Relaxed surfaces of MnZnRbAs2 (Cccm)

Miller indices refer to the conventional cell with roughly a = 5.9 Å, b = 14.3 Å, c = 5.9 Å. A slab's termination, or an adsorbate's site, needn't be the most stable one. Unless it was free, the lattice is the bulk crystal's, which may come from another functional.

A (010) slab (16 As, 8 Mn, 8 Rb and 8 Zn atoms), relaxed in r2SCAN with the first 16 atoms held:
40
Lattice="8.3203 0 0 -0.0693 8.32 0 0 0 28.0397" pbc="T T F"
Zn 3.109 1.043 11.519
Mn 7.297 1.015 11.519
Zn 1.017 3.117 11.519
Mn 5.149 3.145 11.519
Mn 3.102 5.175 11.519
Zn 7.234 5.203 11.519
Mn 0.954 7.305 11.519
Zn 5.142 7.277 11.519
As 5.244 1.093 12.911
As 1.049 5.253 12.911
As 1.034 1.042 12.952
As 5.159 5.202 12.952
Rb 3.117 3.143 15.087
Rb 7.277 3.143 15.087
Rb 3.082 7.303 15.087
Rb 7.243 7.303 15.087
Rb 5.156 1.004 8.371
Rb 1.042 1.05 8.353
Rb 0.961 5.164 8.371
Rb 5.167 5.21 8.353
As 3.098 3.124 10.003
As 7.225 3.091 10.034
As 3.03 7.251 10.034
As 7.223 7.284 10.003
As 1.093 1.102 17.232
As 5.218 5.262 17.232
As 5.179 1.027 17.275
As 0.984 5.187 17.275
Mn 3.136 1.085 18.634
Mn 1.059 3.145 18.634
Mn 7.261 5.245 18.634
Mn 5.185 7.305 18.634
Zn 7.329 1.07 18.683
Zn 5.203 3.177 18.683
Zn 3.134 5.23 18.683
Zn 1.009 7.337 18.683
As 3.097 3.123 20.009
As 7.372 3.238 19.996
As 7.223 7.283 20.009
As 3.177 7.398 19.996
